Relaxed structures from a DFT study of Mo((CH3)3CN)2(N(CH3)2)2 adsorbed on Mo(110) precovered with 9.1 O per nm²

They can include metastable forms and reference structures, such as a clean host or a free molecule. Learned potentials proposed many of the starting structures, and made any amorphous part.

A slab (C12H30Mo101N4O16), relaxed in rev-vdW-DF2 with the first 50 atoms held:
163
Lattice="13.6343 0 0 -4.5448 12.8545 0 0 0 30" pbc="T T F"
Mo 0 0 6
Mo 2.727 0 6
Mo 5.454 0 6
Mo 8.181 0 6
Mo 10.907 0 6
Mo -0.909 2.571 6
Mo 1.818 2.571 6
Mo 4.545 2.571 6
Mo 7.272 2.571 6
Mo 9.998 2.571 6
Mo -1.818 5.142 6
Mo 0.909 5.142 6
Mo 3.636 5.142 6
Mo 6.363 5.142 6
Mo 9.089 5.142 6
Mo -2.727 7.713 6
Mo 0 7.713 6
Mo 2.727 7.713 6
Mo 5.454 7.713 6
Mo 8.181 7.713 6
Mo -3.636 10.284 6
Mo -0.909 10.284 6
Mo 1.818 10.284 6
Mo 4.545 10.284 6
Mo 7.272 10.284 6
Mo 0.909 1.286 8.226
Mo 3.636 1.286 8.226
Mo 6.363 1.286 8.226
Mo 9.089 1.286 8.226
Mo 11.816 1.286 8.226
Mo 0 3.856 8.226
Mo 2.727 3.856 8.226
Mo 5.454 3.856 8.226
Mo 8.181 3.856 8.226
Mo 10.907 3.856 8.226
Mo -0.909 6.427 8.226
Mo 1.818 6.427 8.226
Mo 4.545 6.427 8.226
Mo 7.272 6.427 8.226
Mo 9.999 6.427 8.226
Mo -1.818 8.998 8.226
Mo 0.909 8.998 8.226
Mo 3.636 8.998 8.226
Mo 6.363 8.998 8.226
Mo 9.089 8.998 8.226
Mo -2.727 11.569 8.226
Mo 0 11.569 8.226
Mo 2.727 11.569 8.226
Mo 5.454 11.569 8.226
Mo 8.181 11.569 8.226
Mo 9.074 5.146 10.449
Mo -0.015 7.717 10.439
Mo 2.706 7.702 10.423
Mo 10.876 7.701 10.442
Mo -0.861 10.244 10.428
Mo 7.263 10.283 10.449
Mo 0.989 12.839 10.45
Mo 6.41 12.853 10.419
Mo 1.856 2.546 10.455
Mo 7.314 2.547 10.47
Mo -0.878 2.562 10.463
Mo 4.591 2.553 10.467
Mo 10.012 2.574 10.453
Mo 0.909 5.133 10.465
Mo 3.651 5.132 10.458
Mo 6.367 5.148 10.472
Mo 11.806 5.14 10.455
Mo 5.426 7.732 10.45
Mo 8.134 7.727 10.469
Mo -3.607 10.243 10.487
Mo 1.876 10.247 10.488
Mo 4.572 10.265 10.466
Mo -4.482 12.812 10.469
Mo -1.754 12.807 10.473
Mo 3.72 12.819 10.46
Mo 11.977 1.31 12.584
Mo -0.976 6.325 12.624
Mo 1.721 6.341 12.588
Mo 4.448 6.359 12.624
Mo 0.834 8.987 12.647
Mo 0.338 11.6 12.625
Mo 8.323 11.612 12.622
Mo 1.099 1.226 12.694
Mo 3.792 1.21 12.7
Mo 6.592 1.189 12.702
Mo 9.277 1.261 12.667
Mo 2.781 3.739 12.683
Mo 5.522 3.744 12.699
Mo 0.07 3.773 12.714
Mo 8.231 3.818 12.69
Mo 10.957 3.831 12.694
Mo 7.164 6.386 12.657
Mo 9.904 6.388 12.699
Mo -1.839 8.77 12.7
Mo 3.6 8.897 12.699
Mo 9.052 9.028 12.669
Mo -2.416 11.469 12.697
Mo 5.632 11.576 12.728
Mo 6.343 8.969 13.012
Mo 3.034 11.536 12.99
O -0.798 10.214 13.706
O 13.25 0.373 13.81
O 3.042 5.441 13.795
O 5.752 5.457 13.836
O 9.639 10.65 13.796
O 2.398 0.25 13.886
O 5.152 0.304 13.872
O 4.106 2.844 13.893
O 6.856 2.833 13.888
O 1.373 2.855 13.915
O 9.546 2.875 13.865
O 12.258 2.871 13.878
O 0.357 5.489 13.854
O 8.483 5.488 13.876
O 11.274 5.488 13.875
O 10.37 8.049 13.873
H 1.143 7.961 14.539
H 1.428 9.774 14.843
Mo 4.603 10.21 14.801
H 9.056 0.62 14.859
N 3.171 8.568 14.89
N 5.95 11.916 14.917
N 6.257 8.94 14.986
N 2.998 11.507 14.968
H 10.782 1.161 15.105
C 1.743 8.755 15.095
C 10.03 0.385 15.327
H 7.75 10.865 15.305
H 4.546 7.073 15.489
H 8.933 8.685 15.469
H 7.653 6.471 15.579
H 2.846 6.576 15.593
H 7.834 12.609 15.631
C 3.542 7.415 15.733
H 0.341 11.652 15.663
C 7.194 11.718 15.687
H 6.137 1.071 15.759
H 5.976 6.38 16.136
H 1.432 8.555 16.137
H 7.851 1.176 16.207
C 6.936 6.874 16.303
C 6.896 8.415 16.251
C 2.436 11.974 16.279
H 9.86 0.437 16.421
C 6.912 0.658 16.413
C 8.377 8.834 16.402
C 0.987 11.486 16.532
H 8.515 9.867 16.737
H 3.495 7.712 16.797
H 0.943 10.433 16.828
H 6.948 11.553 16.751
H 8.841 8.182 17.156
H 7.287 6.585 17.306
H 3.358 10.28 17.309
C 3.324 11.382 17.388
H 4.35 11.777 17.354
H 0.57 12.073 17.364
H 6.631 0.891 17.452
H 5.121 8.468 17.547
C 6.114 8.927 17.473
H 5.998 10.02 17.462
H 6.661 8.67 18.392
H 2.916 11.617 18.383

A slab (C12H30Mo101N4O16), relaxed in rev-vdW-DF2 with the first 50 atoms held:
163
Lattice="13.6343 0 0 -4.5448 12.8545 0 0 0 30" pbc="T T F"
Mo 0 0 6
Mo 2.727 0 6
Mo 5.454 0 6
Mo 8.181 0 6
Mo 10.907 0 6
Mo -0.909 2.571 6
Mo 1.818 2.571 6
Mo 4.545 2.571 6
Mo 7.272 2.571 6
Mo 9.998 2.571 6
Mo -1.818 5.142 6
Mo 0.909 5.142 6
Mo 3.636 5.142 6
Mo 6.363 5.142 6
Mo 9.089 5.142 6
Mo -2.727 7.713 6
Mo 0 7.713 6
Mo 2.727 7.713 6
Mo 5.454 7.713 6
Mo 8.181 7.713 6
Mo -3.636 10.284 6
Mo -0.909 10.284 6
Mo 1.818 10.284 6
Mo 4.545 10.284 6
Mo 7.272 10.284 6
Mo 0.909 1.286 8.226
Mo 3.636 1.286 8.226
Mo 6.363 1.286 8.226
Mo 9.089 1.286 8.226
Mo 11.816 1.286 8.226
Mo 0 3.856 8.226
Mo 2.727 3.856 8.226
Mo 5.454 3.856 8.226
Mo 8.181 3.856 8.226
Mo 10.907 3.856 8.226
Mo -0.909 6.427 8.226
Mo 1.818 6.427 8.226
Mo 4.545 6.427 8.226
Mo 7.272 6.427 8.226
Mo 9.999 6.427 8.226
Mo -1.818 8.998 8.226
Mo 0.909 8.998 8.226
Mo 3.636 8.998 8.226
Mo 6.363 8.998 8.226
Mo 9.089 8.998 8.226
Mo -2.727 11.569 8.226
Mo 0 11.569 8.226
Mo 2.727 11.569 8.226
Mo 5.454 11.569 8.226
Mo 8.181 11.569 8.226
Mo 10.001 2.592 10.404
Mo 9.056 5.172 10.425
Mo 11.81 5.152 10.45
Mo 1.793 10.275 10.418
Mo 0.923 12.848 10.44
Mo 2.719 0.02 10.473
Mo 8.155 0.013 10.456
Mo 10.842 0.043 10.469
Mo 13.587 0.036 10.474
Mo 1.822 2.575 10.46
Mo 4.572 2.552 10.474
Mo 7.297 2.564 10.46
Mo 12.714 2.581 10.469
Mo 0.918 5.135 10.456
Mo 3.639 5.131 10.459
Mo 6.337 5.147 10.457
Mo -0.012 7.706 10.458
Mo 2.725 7.708 10.456
Mo 5.414 7.743 10.476
Mo 10.873 7.728 10.459
Mo 8.125 7.752 10.465
Mo -0.942 10.3 10.457
Mo 4.476 10.325 10.471
Mo 7.198 10.335 10.477
Mo 9.948 10.324 10.473
Mo 8.222 3.93 12.553
Mo 10.866 4.047 12.557
Mo 9.945 6.57 12.631
Mo 0.783 8.942 12.582
Mo -0.077 11.5 12.621
Mo 3.63 1.217 12.661
Mo 0.849 1.347 12.691
Mo 9.088 1.409 12.698
Mo 11.734 1.416 12.66
Mo 2.749 3.828 12.712
Mo -0.018 3.942 12.703
Mo 5.503 3.869 12.651
Mo 1.76 6.407 12.694
Mo -0.971 6.484 12.713
Mo 4.499 6.463 12.681
Mo 7.246 6.519 12.698
Mo -1.958 9.038 12.693
Mo 3.488 9.024 12.674
Mo 6.181 9.146 12.71
Mo 8.959 9.115 12.688
Mo -2.889 11.616 12.695
Mo 2.589 11.555 12.717
Mo 7.955 11.702 12.704
Mo 6.341 1.284 13.005
Mo 5.227 11.689 13.024
O -0.5 2.28 13.845
O 4.198 4.768 13.845
O 6.944 4.816 13.798
O -0.468 9.881 13.815
O -1.356 12.438 13.833
O 2.346 2.164 13.866
O -1.438 4.82 13.864
O 1.415 4.767 13.909
O -2.308 7.392 13.89
O 0.465 7.381 13.88
O 3.182 7.391 13.856
O 8.65 7.438 13.871
O 5.897 7.464 13.853
O -3.251 9.975 13.893
O 7.632 10.046 13.853
O -4.206 12.562 13.866
Mo 8.098 0.089 14.803
H 3.725 9.676 14.837
N 9.412 1.824 14.875
N 2.257 11.208 14.918
N 6.41 1.337 14.964
H 7.908 3.298 15.038
H 9.591 3.943 15.028
N 5.207 11.706 14.995
H 11.281 0.817 15.064
H 2.008 9.104 15.099
H 11.351 2.606 15.282
C 2.749 9.891 15.315
H 0.442 12.225 15.334
C 8.93 3.116 15.368
C 10.754 1.697 15.46
H 3.745 1.518 15.573
H 5.005 3.772 15.563
H 7.875 11.583 15.64
H 6.658 9.292 15.72
H 0.393 10.48 15.655
C 1.02 11.381 15.705
H 6.667 3.916 16.17
H 4.948 9.158 16.182
C 5.812 1.853 16.251
C 5.718 3.392 16.303
C 5.797 11.224 16.291
C 5.884 9.682 16.388
H 2.935 9.837 16.406
C 4.354 1.381 16.475
H 8.953 3.156 16.474
C 7.247 11.717 16.527
H 10.681 1.58 16.558
H 4.27 0.343 16.808
H 1.28 11.546 16.766
H 7.301 12.76 16.852
H 3.91 2.01 17.26
H 5.332 3.666 17.296
H 7.688 11.106 17.328
H 9.389 0.006 17.392
C 6.688 1.375 17.421
H 7.698 1.806 17.374
H 6.178 9.429 17.418
H 3.895 11.341 17.391
C 4.912 11.761 17.429
H 6.771 0.279 17.451
H 6.243 1.689 18.377
H 5.34 11.498 18.409

A slab (C12H30Mo101N4O16), relaxed in rev-vdW-DF2 with the first 50 atoms held:
163
Lattice="13.6343 0 0 -4.5448 12.8545 0 0 0 30" pbc="T T F"
Mo 0 0 6
Mo 2.727 0 6
Mo 5.454 0 6
Mo 8.181 0 6
Mo 10.907 0 6
Mo -0.909 2.571 6
Mo 1.818 2.571 6
Mo 4.545 2.571 6
Mo 7.272 2.571 6
Mo 9.998 2.571 6
Mo -1.818 5.142 6
Mo 0.909 5.142 6
Mo 3.636 5.142 6
Mo 6.363 5.142 6
Mo 9.089 5.142 6
Mo -2.727 7.713 6
Mo 0 7.713 6
Mo 2.727 7.713 6
Mo 5.454 7.713 6
Mo 8.181 7.713 6
Mo -3.636 10.284 6
Mo -0.909 10.284 6
Mo 1.818 10.284 6
Mo 4.545 10.284 6
Mo 7.272 10.284 6
Mo 0.909 1.286 8.226
Mo 3.636 1.286 8.226
Mo 6.363 1.286 8.226
Mo 9.089 1.286 8.226
Mo 11.816 1.286 8.226
Mo 0 3.856 8.226
Mo 2.727 3.856 8.226
Mo 5.454 3.856 8.226
Mo 8.181 3.856 8.226
Mo 10.907 3.856 8.226
Mo -0.909 6.427 8.226
Mo 1.818 6.427 8.226
Mo 4.545 6.427 8.226
Mo 7.272 6.427 8.226
Mo 9.999 6.427 8.226
Mo -1.818 8.998 8.226
Mo 0.909 8.998 8.226
Mo 3.636 8.998 8.226
Mo 6.363 8.998 8.226
Mo 9.089 8.998 8.226
Mo -2.727 11.569 8.226
Mo 0 11.569 8.226
Mo 2.727 11.569 8.226
Mo 5.454 11.569 8.226
Mo 8.181 11.569 8.226
Mo 4.544 2.536 10.434
Mo 3.642 5.104 10.433
Mo 6.31 5.168 10.431
Mo 2.754 7.691 10.447
Mo 5.413 7.721 10.421
Mo 1.833 10.263 10.442
Mo 7.24 10.365 10.436
Mo 13.607 0.04 10.457
Mo 10.846 0.077 10.457
Mo 1.816 2.562 10.463
Mo 7.244 2.571 10.483
Mo 9.943 2.626 10.459
Mo 12.704 2.605 10.461
Mo 0.923 5.143 10.479
Mo 9.012 5.19 10.476
Mo 11.789 5.17 10.476
Mo 0.002 7.71 10.473
Mo 10.881 7.743 10.457
Mo 8.141 7.775 10.453
Mo -0.908 10.289 10.461
Mo 4.508 10.31 10.502
Mo 9.979 10.324 10.464
Mo -1.819 12.849 10.457
Mo 0.929 12.822 10.459
Mo 3.657 12.839 10.451
Mo 2.664 3.737 12.642
Mo 10.808 4.032 12.613
Mo 8.039 4.094 12.629
Mo 7.156 6.825 12.648
Mo 0.897 8.846 12.609
Mo 3.685 8.878 12.609
Mo 6.321 9.37 12.62
Mo -0.032 11.432 12.645
Mo 3.614 1.145 12.697
Mo 6.421 1.141 12.659
Mo 0.834 1.323 12.699
Mo 11.703 1.454 12.656
Mo 5.345 3.653 12.683
Mo -0.083 3.889 12.711
Mo 4.549 6.204 12.659
Mo 1.835 6.289 12.661
Mo -0.998 6.458 12.718
Mo 9.876 6.604 12.708
Mo -1.934 9.012 12.689
Mo 8.995 9.182 12.701
Mo -2.828 11.62 12.704
Mo 8.016 11.811 12.682
Mo 8.988 1.466 12.817
Mo 2.667 11.512 12.759
Mo 5.377 11.875 13.143
O 6.325 5.164 13.645
O 5.31 7.849 13.639
O 9.472 4.925 13.814
O 0.538 7.265 13.85
O -0.408 9.79 13.798
O 2.316 2.145 13.877
O 5.086 2.068 13.864
O -0.533 2.239 13.872
O 1.411 4.71 13.874
O -1.422 4.794 13.886
O -2.296 7.392 13.915
O 8.562 7.559 13.907
O -3.204 9.987 13.899
O 7.662 10.179 13.874
O -1.297 12.356 13.891
O -4.15 12.556 13.889
H 2.718 8.82 14.557
H 4.286 9.743 14.899
N 2.522 10.918 14.94
Mo 7.93 0.063 14.997
H 11.113 1.206 15.03
N 9.11 1.9 14.993
C 3.223 9.663 15.137
N 5.284 11.874 15.055
H 10.925 2.991 15.221
H 7.379 3.107 15.288
C 10.494 2.004 15.462
H 0.565 11.577 15.46
H 8.937 3.947 15.584
H 0.812 9.824 15.624
C 8.395 2.997 15.682
H 6.42 9.46 15.697
C 1.285 10.809 15.746
H 8.052 11.509 15.708
H 3.963 0.698 15.939
N 6.679 0.717 16.078
H 5.219 3.039 16.066
H 3.129 9.289 16.175
H 12.071 0.244 16.305
C 5.96 11.517 16.359
C 7.416 12.02 16.438
H 10.546 1.901 16.564
C 6.037 9.985 16.58
H 8.334 2.747 16.755
H 1.553 10.936 16.81
H 5.075 9.558 16.88
C 4.353 0.561 16.956
C 5.758 1.19 17.112
C 5.55 2.723 17.063
H -0.2 12.349 17.205
H 6.45 3.279 17.347
H 6.744 9.798 17.402
H 7.801 11.775 17.44
H 9.634 0.343 17.485
H 4.109 11.706 17.506
C 5.139 12.1 17.52
H 3.67 1.069 17.652
H 4.76 2.981 17.782
C 6.345 0.806 18.484
H 5.592 11.815 18.482
H 7.329 1.274 18.633
H 1.917 12.571 18.569
H 5.673 1.145 19.287

A slab (C12H30Mo101N4O16), relaxed in rev-vdW-DF2 with the first 50 atoms held:
163
Lattice="13.6343 0 0 -4.5448 12.8545 0 0 0 30" pbc="T T F"
Mo 0 0 6
Mo 2.727 0 6
Mo 5.454 0 6
Mo 8.181 0 6
Mo 10.907 0 6
Mo -0.909 2.571 6
Mo 1.818 2.571 6
Mo 4.545 2.571 6
Mo 7.272 2.571 6
Mo 9.998 2.571 6
Mo -1.818 5.142 6
Mo 0.909 5.142 6
Mo 3.636 5.142 6
Mo 6.363 5.142 6
Mo 9.089 5.142 6
Mo -2.727 7.713 6
Mo 0 7.713 6
Mo 2.727 7.713 6
Mo 5.454 7.713 6
Mo 8.181 7.713 6
Mo -3.636 10.284 6
Mo -0.909 10.284 6
Mo 1.818 10.284 6
Mo 4.545 10.284 6
Mo 7.272 10.284 6
Mo 0.909 1.286 8.226
Mo 3.636 1.286 8.226
Mo 6.363 1.286 8.226
Mo 9.089 1.286 8.226
Mo 11.816 1.286 8.226
Mo 0 3.856 8.226
Mo 2.727 3.856 8.226
Mo 5.454 3.856 8.226
Mo 8.181 3.856 8.226
Mo 10.907 3.856 8.226
Mo -0.909 6.427 8.226
Mo 1.818 6.427 8.226
Mo 4.545 6.427 8.226
Mo 7.272 6.427 8.226
Mo 9.999 6.427 8.226
Mo -1.818 8.998 8.226
Mo 0.909 8.998 8.226
Mo 3.636 8.998 8.226
Mo 6.363 8.998 8.226
Mo 9.089 8.998 8.226
Mo -2.727 11.569 8.226
Mo 0 11.569 8.226
Mo 2.727 11.569 8.226
Mo 5.454 11.569 8.226
Mo 8.181 11.569 8.226
Mo 8.168 0.009 10.448
Mo 1.824 2.567 10.423
Mo 7.261 2.571 10.439
Mo 0.889 5.157 10.447
Mo -2.707 7.712 10.445
Mo -0.908 10.264 10.404
Mo 1.812 10.253 10.432
Mo 9.979 10.308 10.421
Mo -1.809 12.836 10.428
Mo 0 0.018 10.475
Mo 10.9 0.018 10.493
Mo 4.543 2.542 10.486
Mo -0.891 2.58 10.478
Mo 10.004 2.594 10.46
Mo -1.795 5.144 10.454
Mo 3.624 5.131 10.506
Mo 6.356 5.155 10.48
Mo 9.087 5.163 10.487
Mo -0.02 7.723 10.458
Mo 2.702 7.708 10.484
Mo 5.437 7.721 10.463
Mo 8.196 7.734 10.455
Mo 4.531 10.28 10.47
Mo 7.241 10.315 10.492
Mo 0.906 12.827 10.484
Mo -2.665 11.527 12.55
Mo 1.806 6.426 12.642
Mo 9.961 6.417 12.65
Mo -1.882 9.026 12.573
Mo 9.073 8.957 12.644
Mo 6.301 9.057 12.644
Mo 2.711 11.488 12.585
Mo 0.01 11.601 12.637
Mo 0.962 1.219 12.654
Mo 3.642 1.334 12.671
Mo 6.474 1.304 12.695
Mo 11.777 1.283 12.723
Mo 9.089 1.475 12.673
Mo 5.529 3.745 12.698
Mo 0.038 3.782 12.651
Mo 2.687 3.88 12.678
Mo 8.153 3.905 12.653
Mo 10.881 3.87 12.696
Mo 4.569 6.416 12.665
Mo 7.182 6.552 12.749
Mo 0.83 9.043 12.662
Mo 8.184 11.544 12.735
Mo 5.396 11.745 12.718
Mo -0.956 6.382 12.784
Mo 3.572 9.002 12.809
O 8.091 0.028 13.755
O 5.046 0.332 13.814
O 3.138 5.522 13.825
O -0.591 8.074 13.818
O 4.971 10.008 13.844
O -3.911 12.382 13.836
O -0.316 2.158 13.857
O 10.47 2.247 13.934
O 4.06 2.937 13.86
O -1.271 4.746 13.868
O 9.487 4.803 13.857
O 5.944 5.412 13.854
O 8.64 7.351 13.869
O 2.158 8.067 13.86
O 7.768 9.868 13.857
O 6.854 12.493 13.923
H -2.801 9.56 14.467
C -3.061 9.648 15.643
H -0.435 10.059 15.568
H 9.594 9.164 15.719
H -3.143 10.745 15.756
H 12.102 3.755 15.998
H 7.863 5.53 16.018
H 0.426 5.154 16.104
H 7.477 8.059 16.127
H 10.508 4.461 16.375
N -2.078 9.056 16.437
C -0.872 9.855 16.57
C 11.546 4.377 16.718
N -1.478 5.698 16.827
C -0.033 5.631 16.991
H -1.093 10.831 17.042
C 7.686 5.49 17.101
H 0.404 6.636 17.088
C 7.365 7.988 17.218
H -0.117 9.333 17.17
H 6.609 5.349 17.276
N 9.554 6.978 17.413
H 8.226 4.625 17.512
Mo -2.367 7.329 17.478
H 6.296 7.866 17.451
H 11.564 3.857 17.697
H 7.714 8.93 17.669
C 8.164 6.793 17.768
H 0.249 5.038 17.884
N -1.738 7.672 19.091
C 8.015 6.702 19.293
H 6.96 6.544 19.562
H 8.607 5.864 19.687
H 8.362 7.63 19.769
H 0.22 9.095 20.23
H 0.569 7.355 20.404
C -1.551 7.853 20.509
H -2.177 9.939 20.454
C -0.067 8.177 20.762
H 10.141 8.793 20.816
H -1.321 5.717 20.871
C -2.432 9.016 20.995
H 10.642 6.312 21.053
C -1.936 6.553 21.235
H 0.119 8.323 21.836
H -2.285 9.189 22.072
H -1.779 6.658 22.319

A slab (C12H30Mo101N4O16), relaxed in rev-vdW-DF2 with the first 50 atoms held:
163
Lattice="13.6343 0 0 -4.5448 12.8545 0 0 0 30" pbc="T T F"
Mo 0 0 6
Mo 2.727 0 6
Mo 5.454 0 6
Mo 8.181 0 6
Mo 10.907 0 6
Mo -0.909 2.571 6
Mo 1.818 2.571 6
Mo 4.545 2.571 6
Mo 7.272 2.571 6
Mo 9.998 2.571 6
Mo -1.818 5.142 6
Mo 0.909 5.142 6
Mo 3.636 5.142 6
Mo 6.363 5.142 6
Mo 9.089 5.142 6
Mo -2.727 7.713 6
Mo 0 7.713 6
Mo 2.727 7.713 6
Mo 5.454 7.713 6
Mo 8.181 7.713 6
Mo -3.636 10.284 6
Mo -0.909 10.284 6
Mo 1.818 10.284 6
Mo 4.545 10.284 6
Mo 7.272 10.284 6
Mo 0.909 1.286 8.226
Mo 3.636 1.286 8.226
Mo 6.363 1.286 8.226
Mo 9.089 1.286 8.226
Mo 11.816 1.286 8.226
Mo 0 3.856 8.226
Mo 2.727 3.856 8.226
Mo 5.454 3.856 8.226
Mo 8.181 3.856 8.226
Mo 10.907 3.856 8.226
Mo -0.909 6.427 8.226
Mo 1.818 6.427 8.226
Mo 4.545 6.427 8.226
Mo 7.272 6.427 8.226
Mo 9.999 6.427 8.226
Mo -1.818 8.998 8.226
Mo 0.909 8.998 8.226
Mo 3.636 8.998 8.226
Mo 6.363 8.998 8.226
Mo 9.089 8.998 8.226
Mo -2.727 11.569 8.226
Mo 0 11.569 8.226
Mo 2.727 11.569 8.226
Mo 5.454 11.569 8.226
Mo 8.181 11.569 8.226
Mo 8.168 0.012 10.446
Mo 1.824 2.567 10.424
Mo 7.262 2.57 10.439
Mo 0.891 5.155 10.446
Mo -2.709 7.713 10.445
Mo -0.912 10.265 10.407
Mo 1.812 10.255 10.434
Mo 9.977 10.307 10.424
Mo -1.81 12.833 10.43
Mo -0.001 0.017 10.476
Mo 10.899 0.021 10.491
Mo 4.543 2.542 10.483
Mo -0.892 2.582 10.477
Mo 10.004 2.595 10.46
Mo -1.794 5.143 10.457
Mo 3.624 5.13 10.506
Mo 6.357 5.157 10.48
Mo 9.087 5.163 10.489
Mo -0.014 7.718 10.452
Mo 2.703 7.708 10.483
Mo 5.438 7.722 10.463
Mo 8.196 7.738 10.462
Mo 4.531 10.282 10.47
Mo 7.242 10.316 10.497
Mo 0.906 12.827 10.485
Mo -1.879 9.018 12.546
Mo 0.967 1.217 12.65
Mo 1.805 6.422 12.642
Mo 6.294 9.051 12.643
Mo -2.66 11.512 12.567
Mo 2.706 11.484 12.581
Mo -0.001 11.6 12.641
Mo 3.648 1.331 12.669
Mo 6.476 1.302 12.692
Mo 11.777 1.283 12.72
Mo 9.09 1.481 12.674
Mo 5.529 3.746 12.693
Mo 0.032 3.786 12.655
Mo 2.685 3.876 12.68
Mo 8.156 3.905 12.655
Mo 10.885 3.88 12.703
Mo 4.569 6.421 12.662
Mo 9.961 6.427 12.65
Mo 0.833 9.042 12.655
Mo 9.081 8.959 12.662
Mo 8.193 11.54 12.748
Mo 5.392 11.747 12.71
Mo -0.951 6.382 12.775
Mo 7.188 6.552 12.762
Mo 3.566 8.993 12.812
O 8.097 0.026 13.745
O 5.053 0.327 13.815
O -0.324 2.152 13.843
O 5.938 5.409 13.845
O 3.145 5.527 13.819
O -0.603 8.087 13.808
O 7.753 9.869 13.849
O 4.96 10.009 13.837
O -3.91 12.397 13.831
O 10.472 2.253 13.93
O 4.066 2.933 13.855
O -1.278 4.751 13.886
O 9.483 4.811 13.853
O 8.635 7.36 13.872
O 2.153 8.056 13.857
O 6.852 12.497 13.92
H 1.42 3.627 15.218
H 0.176 5.737 15.959
H -0.983 3.485 16.109
C 1.793 3.484 16.249
H 2.771 3.979 16.329
H 1.917 2.403 16.414
C 0.605 5.589 16.963
H 1.57 6.113 17.011
C -0.569 3.359 17.12
C 0.78 4.085 17.24
H -0.451 2.281 17.311
H -0.078 6.037 17.7
H -1.287 3.771 17.845
H 3.788 2.447 18.583
N 1.326 3.92 18.566
H 3.516 0.704 18.864
H 3.292 5.874 19.216
C 3.752 1.669 19.354
H 11.99 1.962 19.708
H 4.759 1.574 19.803
H 11.74 4.482 19.986
Mo 1.605 3.596 20.273
C 3.254 6.162 20.273
H 2.82 7.18 20.344
N 2.761 1.987 20.37
H 4.29 6.219 20.659
C 11.873 1.843 20.794
H 10.807 1.682 21.018
N 2.464 5.214 21.038
H -2.116 12.835 20.952
H 12.435 0.951 21.107
C 11.624 4.34 21.07
N 0.163 3.258 21.235
H 10.553 4.239 21.3
C 2.679 0.965 21.398
C 12.393 3.089 21.53
H -1.624 5.235 21.579
H 3.648 0.851 21.922
H 1.91 1.221 22.136
C 2.357 5.589 22.437
H 1.902 6.595 22.54
H 3.355 5.631 22.915
C 12.241 2.907 23.05
H 1.738 4.87 22.986
H 11.182 2.773 23.318
H 12.801 2.023 23.388
H -1.007 3.787 23.583

A slab (Mo100O16), relaxed in rev-vdW-DF2 with the first 50 atoms held:
116
Lattice="13.6343 0 0 -4.5448 12.8545 0 0 0 30" pbc="T T F"
Mo 0 0 6
Mo 2.727 0 6
Mo 5.454 0 6
Mo 8.181 0 6
Mo 10.907 0 6
Mo -0.909 2.571 6
Mo 1.818 2.571 6
Mo 4.545 2.571 6
Mo 7.272 2.571 6
Mo 9.998 2.571 6
Mo -1.818 5.142 6
Mo 0.909 5.142 6
Mo 3.636 5.142 6
Mo 6.363 5.142 6
Mo 9.089 5.142 6
Mo -2.727 7.713 6
Mo 0 7.713 6
Mo 2.727 7.713 6
Mo 5.454 7.713 6
Mo 8.181 7.713 6
Mo -3.636 10.284 6
Mo -0.909 10.284 6
Mo 1.818 10.284 6
Mo 4.545 10.284 6
Mo 7.272 10.284 6
Mo 0.909 1.286 8.226
Mo 3.636 1.286 8.226
Mo 6.363 1.286 8.226
Mo 9.089 1.286 8.226
Mo 11.816 1.286 8.226
Mo 0 3.856 8.226
Mo 2.727 3.856 8.226
Mo 5.454 3.856 8.226
Mo 8.181 3.856 8.226
Mo 10.907 3.856 8.226
Mo -0.909 6.427 8.226
Mo 1.818 6.427 8.226
Mo 4.545 6.427 8.226
Mo 7.272 6.427 8.226
Mo 9.999 6.427 8.226
Mo -1.818 8.998 8.226
Mo 0.909 8.998 8.226
Mo 3.636 8.998 8.226
Mo 6.363 8.998 8.226
Mo 9.089 8.998 8.226
Mo -2.727 11.569 8.226
Mo 0 11.569 8.226
Mo 2.727 11.569 8.226
Mo 5.454 11.569 8.226
Mo 8.181 11.569 8.226
Mo -0.001 7.713 10.442
Mo 2.749 7.704 10.405
Mo 5.471 7.715 10.43
Mo 8.186 7.7 10.426
Mo 4.552 10.273 10.441
Mo 7.275 10.259 10.431
Mo 3.664 12.833 10.443
Mo 6.386 12.838 10.431
Mo -0.886 2.557 10.475
Mo 1.853 2.553 10.482
Mo 4.583 2.56 10.483
Mo 7.303 2.561 10.471
Mo 10.011 2.567 10.46
Mo 0.924 5.142 10.473
Mo 3.653 5.145 10.48
Mo 9.085 5.146 10.464
Mo 11.813 5.145 10.469
Mo 6.376 5.154 10.483
Mo 10.891 7.707 10.452
Mo -3.622 10.245 10.483
Mo -0.895 10.249 10.458
Mo 1.817 10.274 10.473
Mo -4.509 12.815 10.491
Mo -1.773 12.827 10.48
Mo 0.936 12.84 10.459
Mo 6.359 9.004 12.544
Mo -0.963 6.354 12.641
Mo 1.025 8.912 12.581
Mo 3.643 8.948 12.555
Mo 2.89 11.52 12.585
Mo 5.529 11.581 12.579
Mo 1.08 1.246 12.734
Mo 3.813 1.194 12.724
Mo 6.579 1.214 12.687
Mo 9.28 1.251 12.653
Mo 11.948 1.306 12.65
Mo 0.057 3.79 12.723
Mo 2.79 3.754 12.722
Mo 5.511 3.769 12.716
Mo 8.239 3.82 12.718
Mo 10.95 3.843 12.719
Mo 1.742 6.373 12.669
Mo 4.444 6.403 12.677
Mo 7.179 6.428 12.675
Mo 9.905 6.423 12.723
Mo 9.049 9.038 12.667
Mo -2.567 11.536 12.706
Mo 8.201 11.622 12.676
Mo -1.76 8.839 12.766
Mo 0.16 11.488 12.755
O 5.781 5.485 13.841
O -0.337 9.825 13.819
O 9.585 10.667 13.802
O 5.26 0.173 13.875
O 2.392 0.262 13.903
O 13.212 0.357 13.86
O 4.117 2.836 13.908
O 6.857 2.814 13.885
O 9.557 2.811 13.877
O 1.368 2.869 13.923
O 12.262 2.885 13.895
O 0.352 5.486 13.868
O 3.066 5.467 13.86
O 8.484 5.508 13.887
O 11.28 5.509 13.88
O 10.39 8.102 13.858
